Relaxed structures: P-31m InSiTe3(0001) on P63mc CdBr2(0001) [4H polytype]

1 cell of InSiTe3(0001) on 3 of CdBr2(0001), with [2-1-10] along [1-100]; the film is strained by −2.4% and −2.4% in the plane and +2.1% along its normal. The learned potential PET-MAD placed the film on the substrate, for up to three pairs of terminations. DFT then relaxed up to 6 Å on each side of the interface, with the rest of the substrate held and the rest of the film rigid, and the same atoms of each slab alone.

The interface (24 Br, 12 Cd, 8 In, 8 Si and 24 Te atoms), relaxed in r2SCAN+rVV10:
76
Lattice="0 6.9108 0 -5.9849 -3.4554 0 0 0 64.8" pbc="T T F"
Br -3.99 2.3 6.86
Br 0 2.299 6.86
Br -1.995 5.755 6.86
Cd -5.984 1.148 8.421
Cd -1.994 1.148 8.421
Cd -3.989 4.603 8.421
Br -3.99 -0.004 9.982
Br -1.995 3.451 9.982
Br 0 6.907 9.982
Br -3.99 -2.304 13.124
Br -1.995 1.152 13.124
Br 0 4.607 13.124
Cd -1.995 -1.152 14.695
Cd -3.99 2.304 14.695
Cd 0 2.304 14.695
Br -3.99 0 16.265
Br 0 0 16.265
Br -1.995 3.455 16.265
Br -1.995 -1.152 19.43
Br -3.99 2.304 19.43
Br 0 2.304 19.43
Cd -3.99 -2.304 21.001
Cd -1.995 1.152 21.001
Cd 0 4.607 21.001
Br -3.99 0 22.572
Br 0 0 22.572
Br -1.995 3.455 22.572
Br -1.993 1.128 25.68
Br -3.994 4.584 25.68
Br 0 4.589 25.681
Cd -3.989 2.281 27.242
Cd -0.001 2.281 27.241
Cd -1.996 5.735 27.241
Br -3.99 -0.024 28.797
Br -1.994 3.431 28.799
Br -0.001 6.886 28.807
Te -3.935 2.228 32.158
Te -0.003 2.325 32.161
Te -2.054 5.683 32.159
Si -0.002 6.866 32.925
In -3.991 -0.044 34.079
In -1.998 3.411 34.08
Si -0.002 6.867 35.237
Te -2.053 1.139 36.007
Te -0.001 4.498 36.005
Te -3.935 4.594 36.006
Te -3.933 2.22 39.46
Te -0.001 2.309 39.46
Te -2.046 5.675 39.46
Si -5.983 3.4 40.241
In -3.988 -0.057 41.394
In -1.99 3.401 41.398
Si -5.983 3.4 42.551
Te -5.977 1.037 43.334
Te -2.044 1.13 43.331
Te -3.937 4.585 43.332
Te -3.933 2.22 46.821
Te -0.001 2.309 46.821
Te -2.046 5.675 46.82
Si -5.983 3.4 47.602
In -3.988 -0.057 48.755
In -1.99 3.401 48.758
Si -5.983 3.4 49.912
Te -5.977 1.037 50.694
Te -2.044 1.13 50.692
Te -3.937 4.585 50.693
Te -3.933 2.22 54.181
Te -0.001 2.309 54.181
Te -2.046 5.675 54.181
Si -5.983 3.4 54.962
In -3.985 -0.058 56.105
In -1.988 3.401 56.11
Si 0 6.851 57.259
Te -5.979 1.03 58.04
Te -2.049 1.125 58.037
Te -3.936 4.58 58.036

The strained slab of P-31m InSiTe3(0001) alone (8 In, 8 Si and 24 Te atoms), relaxed in r2SCAN+rVV10:
40
Lattice="0 6.9108 0 -5.9849 -3.4554 0 0 0 40.32" pbc="T T F"
Te -3.938 2.208 7.236
Te -0.001 2.302 7.239
Te -2.048 5.664 7.239
Si 0 6.847 8.012
In -3.99 -0.064 9.155
In -1.996 3.39 9.155
Si 0 6.847 10.323
Te -5.984 1.02 11.083
Te -2.053 1.121 11.085
Te -3.931 4.577 11.083
Te -5.981 -1.157 14.482
Te -3.929 2.21 14.482
Te -2.042 5.665 14.482
Si -5.979 3.39 15.263
In -3.984 -0.067 16.416
In -1.986 3.391 16.419
Si -5.979 3.39 17.573
Te -5.973 1.027 18.356
Te -2.04 1.12 18.353
Te -3.933 4.575 18.354
Te -5.981 -1.157 21.843
Te -3.929 2.21 21.843
Te -2.042 5.665 21.842
Si -5.979 3.39 22.624
In -3.984 -0.067 23.777
In -1.986 3.391 23.78
Si -5.979 3.39 24.934
Te -5.973 1.027 25.716
Te -2.04 1.12 25.714
Te -3.933 4.575 25.715
Te -5.981 -1.157 29.203
Te -3.929 2.21 29.203
Te -2.042 5.665 29.203
Si -5.979 3.39 29.984
In -3.981 -0.068 31.127
In -1.984 3.391 31.132
Si -5.981 3.385 32.281
Te -5.975 1.02 33.062
Te -2.045 1.114 33.059
Te -3.932 4.57 33.058
